Relaxed structures from a DFT study of these cases:
- pentanenitrile adsorbed on bare Cu(111)
- the reaction BuCN → C5H8N* + H* (by C-H scission; BuCN = pentanenitrile) on bare Cu(111)

They can include metastable forms and reference structures, such as a clean host or a free molecule. Learned potentials proposed many of the starting structures, and made any amorphous part.

A molecule (C5H9N), relaxed in r2SCAN+rVV10:
15
C5H9N
C -1.922 0.736 0.545
C -0.555 0.637 -0.116
C 0.317 -0.433 0.525
C 1.704 -0.549 -0.122
C 1.63 -0.942 -1.52
N 1.54 -1.258 -2.625
H -1.831 0.979 1.606
H -2.534 1.509 0.078
H -2.463 -0.209 0.467
H -0.041 1.603 -0.055
H -0.671 0.416 -1.181
H -0.185 -1.403 0.47
H 0.462 -0.211 1.586
H 2.318 -1.284 0.406
H 2.23 0.408 -0.064

A slab (C5Cu64H9N), relaxed in r2SCAN+rVV10 with the first 32 atoms held:
79
Lattice="10.07 0 0 -5.035 8.7209 0 0 0 27.5" pbc="T T F"
Cu 0 1.454 6
Cu 2.518 1.454 6
Cu 5.035 1.454 6
Cu 7.552 1.454 6
Cu -1.259 3.634 6
Cu 1.259 3.634 6
Cu 3.776 3.634 6
Cu 6.294 3.634 6
Cu -2.518 5.814 6
Cu 0 5.814 6
Cu 2.518 5.814 6
Cu 5.035 5.814 6
Cu -3.776 7.994 6
Cu -1.259 7.994 6
Cu 1.259 7.994 6
Cu 3.776 7.994 6
Cu 1.259 0.727 8.056
Cu 3.776 0.727 8.056
Cu 6.294 0.727 8.056
Cu 8.811 0.727 8.056
Cu 0 2.907 8.056
Cu 2.518 2.907 8.056
Cu 5.035 2.907 8.056
Cu 7.552 2.907 8.056
Cu -1.259 5.087 8.056
Cu 1.259 5.087 8.056
Cu 3.776 5.087 8.056
Cu 6.294 5.087 8.056
Cu -2.518 7.267 8.056
Cu 0 7.267 8.056
Cu 2.518 7.267 8.056
Cu 5.035 7.267 8.056
Cu 2.505 0.004 10.09
Cu 5.03 0.004 10.094
Cu 7.549 0.004 10.094
Cu 10.06 0.005 10.096
Cu 1.248 2.184 10.093
Cu 3.769 2.186 10.099
Cu 6.288 2.185 10.099
Cu 8.805 2.182 10.093
Cu -0.009 4.383 10.133
Cu 2.51 4.365 10.099
Cu 5.028 4.366 10.1
Cu 7.546 4.363 10.096
Cu -1.255 6.537 10.123
Cu 1.236 6.536 10.135
Cu 3.769 6.547 10.096
Cu 6.283 6.548 10.092
Cu -0.01 1.454 12.136
Cu 2.505 1.459 12.134
Cu 5.029 1.465 12.136
Cu 7.545 1.458 12.143
Cu -1.283 3.613 12.119
Cu 1.265 3.619 12.123
Cu 3.773 3.638 12.138
Cu 6.279 3.635 12.142
Cu -2.563 5.813 12.107
Cu 2.536 5.815 12.128
Cu 5.026 5.821 12.147
Cu -3.789 8.001 12.136
Cu -1.279 8.033 12.102
Cu 1.264 8.024 12.12
Cu 3.771 8.001 12.138
Cu -0.002 5.815 12.268
N -0.374 6.006 14.187
H 4.222 0.287 14.849
H 2.238 1.838 14.828
C -0.932 6.303 15.153
H -3.049 8.013 15.155
H 3.7 2.639 15.388
C 2.981 1.856 15.633
C 3.66 0.502 15.768
C -2.378 8.106 16.016
C -1.715 6.743 16.287
H -2.466 5.973 16.487
H 4.396 0.527 16.581
H 2.465 2.136 16.556
H -3.002 8.339 16.884
H -1.06 6.799 17.161

A slab (C5Cu64H9N), relaxed in r2SCAN+rVV10 with the first 32 atoms held:
79
Lattice="10.07 0 0 -5.035 8.7209 0 0 0 27.5" pbc="T T F"
Cu 0 1.454 6
Cu 2.518 1.454 6
Cu 5.035 1.454 6
Cu 7.552 1.454 6
Cu -1.259 3.634 6
Cu 1.259 3.634 6
Cu 3.776 3.634 6
Cu 6.294 3.634 6
Cu -2.518 5.814 6
Cu 0 5.814 6
Cu 2.518 5.814 6
Cu 5.035 5.814 6
Cu -3.776 7.994 6
Cu -1.259 7.994 6
Cu 1.259 7.994 6
Cu 3.776 7.994 6
Cu 1.259 0.727 8.056
Cu 3.776 0.727 8.056
Cu 6.294 0.727 8.056
Cu 8.811 0.727 8.056
Cu 0 2.907 8.056
Cu 2.518 2.907 8.056
Cu 5.035 2.907 8.056
Cu 7.552 2.907 8.056
Cu -1.259 5.087 8.056
Cu 1.259 5.087 8.056
Cu 3.776 5.087 8.056
Cu 6.294 5.087 8.056
Cu -2.518 7.267 8.056
Cu 0 7.267 8.056
Cu 2.518 7.267 8.056
Cu 5.035 7.267 8.056
Cu 2.508 0.004 10.095
Cu 5.026 0.006 10.099
Cu 7.546 0.004 10.094
Cu 10.062 0.002 10.095
Cu 1.25 2.181 10.09
Cu 3.767 2.185 10.099
Cu 6.285 2.185 10.1
Cu 8.806 2.181 10.09
Cu -0.007 4.38 10.122
Cu 2.511 4.367 10.095
Cu 5.026 4.367 10.099
Cu 7.542 4.368 10.094
Cu -1.252 6.538 10.136
Cu 1.236 6.537 10.132
Cu 3.77 6.548 10.092
Cu 6.284 6.549 10.094
Cu -0.01 1.457 12.134
Cu 2.506 1.46 12.146
Cu 5.023 1.467 12.139
Cu 7.543 1.459 12.136
Cu -1.293 3.616 12.102
Cu 1.271 3.612 12.105
Cu 3.772 3.638 12.144
Cu 6.276 3.64 12.137
Cu -2.557 5.821 12.122
Cu 2.537 5.82 12.118
Cu 5.024 5.822 12.143
Cu -3.79 8.004 12.138
Cu -1.279 8.027 12.128
Cu 1.258 8.024 12.122
Cu 3.77 8.002 12.135
Cu -0.013 5.83 12.268
N 0.05 5.407 14.187
H 7.543 0.95 14.813
H 7.819 3.448 14.922
H -0.216 2.058 15.073
C 0.132 4.753 15.136
H 6.126 1.735 15.498
C 7.185 1.534 15.668
C 7.98 2.822 15.811
C -0.602 2.551 15.972
C 0.223 3.824 16.239
H 1.282 3.583 16.378
H 7.278 0.908 16.56
H 7.614 3.401 16.667
H -0.426 1.871 16.811
H -0.123 4.326 17.148

A slab (C5Cu64H9N), relaxed in r2SCAN+rVV10 with the first 32 atoms held:
79
Lattice="10.07 0 0 -5.035 8.7209 0 0 0 27.5" pbc="T T F"
Cu 0 1.454 6
Cu 2.518 1.454 6
Cu 5.035 1.454 6
Cu 7.552 1.454 6
Cu -1.259 3.634 6
Cu 1.259 3.634 6
Cu 3.776 3.634 6
Cu 6.294 3.634 6
Cu -2.518 5.814 6
Cu 0 5.814 6
Cu 2.518 5.814 6
Cu 5.035 5.814 6
Cu -3.776 7.994 6
Cu -1.259 7.994 6
Cu 1.259 7.994 6
Cu 3.776 7.994 6
Cu 1.259 0.727 8.056
Cu 3.776 0.727 8.056
Cu 6.294 0.727 8.056
Cu 8.811 0.727 8.056
Cu 0 2.907 8.056
Cu 2.518 2.907 8.056
Cu 5.035 2.907 8.056
Cu 7.552 2.907 8.056
Cu -1.259 5.087 8.056
Cu 1.259 5.087 8.056
Cu 3.776 5.087 8.056
Cu 6.294 5.087 8.056
Cu -2.518 7.267 8.056
Cu 0 7.267 8.056
Cu 2.518 7.267 8.056
Cu 5.035 7.267 8.056
Cu -0.003 0.008 10.127
Cu 5.026 0.005 10.093
Cu 7.544 0.008 10.095
Cu 1.24 2.173 10.112
Cu 3.772 2.185 10.086
Cu 6.285 2.188 10.091
Cu 8.811 2.176 10.112
Cu -0.011 4.365 10.096
Cu 2.511 4.361 10.093
Cu 5.03 4.363 10.089
Cu 7.543 4.363 10.093
Cu -1.268 6.543 10.097
Cu 1.249 6.544 10.097
Cu 3.772 6.542 10.093
Cu -3.787 6.567 10.133
Cu -2.541 8.716 10.123
Cu 2.552 1.48 12.099
Cu 5.03 1.46 12.135
Cu 7.516 1.462 12.129
Cu -1.276 3.646 12.137
Cu 3.77 3.638 12.133
Cu 6.279 3.639 12.131
Cu 1.256 3.656 12.121
Cu -2.517 5.804 12.129
Cu -0.009 5.821 12.131
Cu 2.501 5.81 12.135
Cu 5.014 5.793 12.124
Cu -1.242 7.991 12.127
Cu 1.243 8 12.14
Cu 3.715 7.962 12.1
Cu -0.052 1.509 12.206
Cu -3.763 7.975 12.256
N 0.619 0.122 13.881
C -0.096 1.021 14.228
H 1.431 3.235 14.641
H -1.006 3.667 14.565
H 0.615 5.612 14.868
H 8.22 1.461 15.24
C -0.783 1.678 15.358
C -0.557 3.186 15.448
C 0.908 3.578 15.548
C 1.094 5.08 15.697
H 2.151 5.353 15.689
H -0.428 1.179 16.268
H -1.113 3.554 16.316
H 1.38 3.049 16.384
H 0.652 5.445 16.627

A slab (C5Cu64H9N), relaxed in r2SCAN+rVV10 with the first 32 atoms held:
79
Lattice="10.07 0 0 -5.035 8.7209 0 0 0 27.5" pbc="T T F"
Cu 0 1.454 6
Cu 2.518 1.454 6
Cu 5.035 1.454 6
Cu 7.552 1.454 6
Cu -1.259 3.634 6
Cu 1.259 3.634 6
Cu 3.776 3.634 6
Cu 6.294 3.634 6
Cu -2.518 5.814 6
Cu 0 5.814 6
Cu 2.518 5.814 6
Cu 5.035 5.814 6
Cu -3.776 7.994 6
Cu -1.259 7.994 6
Cu 1.259 7.994 6
Cu 3.776 7.994 6
Cu 1.259 0.727 8.056
Cu 3.776 0.727 8.056
Cu 6.294 0.727 8.056
Cu 8.811 0.727 8.056
Cu 0 2.907 8.056
Cu 2.518 2.907 8.056
Cu 5.035 2.907 8.056
Cu 7.552 2.907 8.056
Cu -1.259 5.087 8.056
Cu 1.259 5.087 8.056
Cu 3.776 5.087 8.056
Cu 6.294 5.087 8.056
Cu -2.518 7.267 8.056
Cu 0 7.267 8.056
Cu 2.518 7.267 8.056
Cu 5.035 7.267 8.056
Cu 2.504 0.004 10.092
Cu 5.031 0.003 10.095
Cu 7.547 0.002 10.09
Cu 10.058 0.002 10.089
Cu 1.249 2.186 10.095
Cu 3.769 2.187 10.099
Cu 6.286 2.185 10.094
Cu 8.801 2.182 10.086
Cu -2.524 4.383 10.123
Cu -0.012 4.375 10.108
Cu 2.514 4.368 10.093
Cu 5.026 4.368 10.096
Cu -3.764 6.537 10.133
Cu -1.263 6.537 10.131
Cu 1.236 6.54 10.115
Cu 3.767 6.548 10.091
Cu -0.012 1.456 12.13
Cu 2.506 1.469 12.132
Cu 5.027 1.465 12.142
Cu 7.539 1.451 12.134
Cu -1.272 3.584 12.098
Cu 1.268 3.628 12.124
Cu 3.769 3.639 12.132
Cu 6.265 3.624 12.124
Cu 2.515 5.822 12.137
Cu 5.003 5.821 12.129
Cu -3.804 8.026 12.124
Cu 1.26 8.017 12.129
Cu 3.765 8.002 12.134
Cu -1.272 8.057 12.1
Cu 0.05 5.814 12.214
Cu -2.565 5.829 12.252
N -1.507 5.814 13.896
C -0.376 5.689 14.263
H 1.644 3.813 14.58
H -0.735 3.087 14.798
H 1.058 1.345 14.879
H 1.405 6.182 15.238
C 0.565 5.499 15.381
C 1.061 4.052 15.481
C -0.053 3.031 15.658
C 0.485 1.613 15.773
H -0.323 0.887 15.872
H 1.761 4.004 16.321
H 0.028 5.784 16.293
H -0.652 3.287 16.54
H 1.147 1.508 16.636

A slab (C5Cu64H9N), relaxed in r2SCAN+rVV10 with the first 32 atoms held:
79
Lattice="10.07 0 0 -5.035 8.7209 0 0 0 27.5" pbc="T T F"
Cu 0 1.454 6
Cu 2.518 1.454 6
Cu 5.035 1.454 6
Cu 7.552 1.454 6
Cu -1.259 3.634 6
Cu 1.259 3.634 6
Cu 3.776 3.634 6
Cu 6.294 3.634 6
Cu -2.518 5.814 6
Cu 0 5.814 6
Cu 2.518 5.814 6
Cu 5.035 5.814 6
Cu -3.776 7.994 6
Cu -1.259 7.994 6
Cu 1.259 7.994 6
Cu 3.776 7.994 6
Cu 1.259 0.727 8.056
Cu 3.776 0.727 8.056
Cu 6.294 0.727 8.056
Cu 8.811 0.727 8.056
Cu 0 2.907 8.056
Cu 2.518 2.907 8.056
Cu 5.035 2.907 8.056
Cu 7.552 2.907 8.056
Cu -1.259 5.087 8.056
Cu 1.259 5.087 8.056
Cu 3.776 5.087 8.056
Cu 6.294 5.087 8.056
Cu -2.518 7.267 8.056
Cu 0 7.267 8.056
Cu 2.518 7.267 8.056
Cu 5.035 7.267 8.056
Cu 2.508 0.005 10.095
Cu 5.027 0.005 10.098
Cu 7.547 0.004 10.096
Cu 10.06 0.003 10.096
Cu 1.249 2.183 10.093
Cu 3.767 2.185 10.099
Cu 6.287 2.183 10.098
Cu 8.807 2.179 10.09
Cu -0.007 4.381 10.125
Cu 2.509 4.367 10.096
Cu 5.026 4.367 10.097
Cu 7.545 4.367 10.091
Cu -1.253 6.539 10.132
Cu 1.236 6.537 10.136
Cu 3.767 6.548 10.094
Cu 6.282 6.549 10.091
Cu -0.01 1.456 12.136
Cu 2.507 1.461 12.145
Cu 5.026 1.466 12.137
Cu 7.543 1.46 12.145
Cu -1.29 3.612 12.104
Cu 1.27 3.616 12.115
Cu 3.771 3.639 12.137
Cu 6.278 3.639 12.128
Cu -2.562 5.821 12.111
Cu 2.534 5.819 12.127
Cu 5.022 5.822 12.139
Cu -3.79 8.004 12.137
Cu -1.279 8.029 12.123
Cu 1.26 8.025 12.128
Cu 3.768 8.002 12.137
Cu -0.01 5.827 12.268
N -0.2 5.504 14.19
H 5.577 2.643 14.938
H 6.861 4.812 14.852
C -0.483 5.015 15.197
H 8.122 2.745 15.336
H 4.579 4.022 15.37
C 5.44 3.43 15.685
C 6.691 4.288 15.802
C 7.921 3.457 16.143
C -0.889 4.308 16.391
H 5.197 2.949 16.638
H 6.545 5.064 16.562
H -0.046 3.685 16.706
H 7.746 2.871 17.051
H -1.07 5.042 17.182

A slab (C5Cu64H9N), relaxed in r2SCAN+rVV10 with the first 32 atoms held:
79
Lattice="10.07 0 0 -5.035 8.7209 0 0 0 27.5" pbc="T T F"
Cu 0 1.454 6
Cu 2.518 1.454 6
Cu 5.035 1.454 6
Cu 7.552 1.454 6
Cu -1.259 3.634 6
Cu 1.259 3.634 6
Cu 3.776 3.634 6
Cu 6.294 3.634 6
Cu -2.518 5.814 6
Cu 0 5.814 6
Cu 2.518 5.814 6
Cu 5.035 5.814 6
Cu -3.776 7.994 6
Cu -1.259 7.994 6
Cu 1.259 7.994 6
Cu 3.776 7.994 6
Cu 1.259 0.727 8.056
Cu 3.776 0.727 8.056
Cu 6.294 0.727 8.056
Cu 8.811 0.727 8.056
Cu 0 2.907 8.056
Cu 2.518 2.907 8.056
Cu 5.035 2.907 8.056
Cu 7.552 2.907 8.056
Cu -1.259 5.087 8.056
Cu 1.259 5.087 8.056
Cu 3.776 5.087 8.056
Cu 6.294 5.087 8.056
Cu -2.518 7.267 8.056
Cu 0 7.267 8.056
Cu 2.518 7.267 8.056
Cu 5.035 7.267 8.056
Cu 2.509 0.006 10.092
Cu 10.064 0.008 10.094
Cu -1.261 2.187 10.09
Cu 1.25 2.188 10.095
Cu 3.763 2.186 10.088
Cu 6.287 2.186 10.092
Cu -0.007 4.365 10.095
Cu 2.506 4.366 10.092
Cu 5.028 4.367 10.097
Cu 7.548 4.367 10.099
Cu -1.266 6.544 10.098
Cu 3.768 6.545 10.099
Cu 6.286 6.546 10.101
Cu 1.251 6.565 10.138
Cu 0.006 8.716 10.127
Cu 2.497 8.717 10.128
Cu -0.006 1.461 12.136
Cu 2.502 1.459 12.128
Cu 5.01 1.488 12.099
Cu 7.56 1.492 12.104
Cu -1.267 3.639 12.146
Cu 1.25 3.636 12.136
Cu 3.765 3.643 12.129
Cu 6.285 3.647 12.137
Cu -2.532 5.816 12.142
Cu -0.025 5.799 12.129
Cu 2.523 5.798 12.128
Cu 5.031 5.816 12.142
Cu -3.786 8 12.141
Cu -1.298 7.993 12.119
Cu 3.797 7.994 12.119
Cu 1.249 7.993 12.276
N 1.29 8.398 14.207
H 4.122 1.697 14.705
H 2.295 3.3 15.136
C 6.364 0.337 15.155
H 4.777 3.234 15.215
C 4.198 2.372 15.568
H 6.954 2.13 15.948
C 2.802 2.817 15.975
C 6.377 1.254 16.272
H 2.19 1.966 16.284
C 4.956 1.676 16.689
H 2.838 3.53 16.802
H 4.404 0.793 17.027
H 6.921 0.793 17.101
H 5.055 2.341 17.552

A slab (C5Cu64H9N), relaxed in r2SCAN+rVV10 with the first 32 atoms held:
79
Lattice="10.07 0 0 -5.035 8.7209 0 0 0 27.5" pbc="T T F"
Cu 0 1.454 6
Cu 2.518 1.454 6
Cu 5.035 1.454 6
Cu 7.552 1.454 6
Cu -1.259 3.634 6
Cu 1.259 3.634 6
Cu 3.776 3.634 6
Cu 6.294 3.634 6
Cu -2.518 5.814 6
Cu 0 5.814 6
Cu 2.518 5.814 6
Cu 5.035 5.814 6
Cu -3.776 7.994 6
Cu -1.259 7.994 6
Cu 1.259 7.994 6
Cu 3.776 7.994 6
Cu 1.259 0.727 8.056
Cu 3.776 0.727 8.056
Cu 6.294 0.727 8.056
Cu 8.811 0.727 8.056
Cu 0 2.907 8.056
Cu 2.518 2.907 8.056
Cu 5.035 2.907 8.056
Cu 7.552 2.907 8.056
Cu -1.259 5.087 8.056
Cu 1.259 5.087 8.056
Cu 3.776 5.087 8.056
Cu 6.294 5.087 8.056
Cu -2.518 7.267 8.056
Cu 0 7.267 8.056
Cu 2.518 7.267 8.056
Cu 5.035 7.267 8.056
Cu 2.512 0.004 10.091
Cu 5.028 0.017 10.11
Cu 7.545 0.001 10.086
Cu 10.065 0.005 10.092
Cu -1.264 2.189 10.085
Cu 1.233 2.179 10.113
Cu 3.774 2.194 10.104
Cu 6.299 2.18 10.126
Cu -0.004 4.368 10.087
Cu 2.533 4.352 10.124
Cu 5.027 4.354 10.116
Cu 7.524 4.352 10.128
Cu -1.263 6.54 10.092
Cu 1.251 6.538 10.088
Cu 6.287 6.541 10.093
Cu 3.768 6.562 10.115
Cu 2.475 1.443 12.101
Cu 5.028 1.397 12.14
Cu 7.584 1.44 12.146
Cu 1.235 3.644 12.128
Cu -1.246 3.66 12.12
Cu -2.52 5.83 12.131
Cu -0.009 5.82 12.134
Cu 2.503 5.834 12.127
Cu 5.028 5.866 12.109
Cu -3.766 7.994 12.128
Cu -1.275 7.986 12.128
Cu 1.246 7.976 12.115
Cu -0.007 1.46 12.194
Cu 3.71 3.672 12.22
Cu 6.345 3.654 12.213
Cu 3.772 8.003 12.192
H 8.803 0.74 13.137
N 5.025 2.989 13.539
C 4.999 2.336 14.576
H 1.468 8.255 14.65
H -0.053 6.237 14.782
H -0.977 8.596 14.794
H 1.534 5.909 15.479
C 0.627 6.507 15.599
C 0.932 7.996 15.576
C 4.696 0.124 15.653
C 4.951 1.612 15.673
H 1.607 8.265 16.395
H 0.145 6.212 16.535
H -0.906 8.573 16.549
H 5.146 2.112 16.616
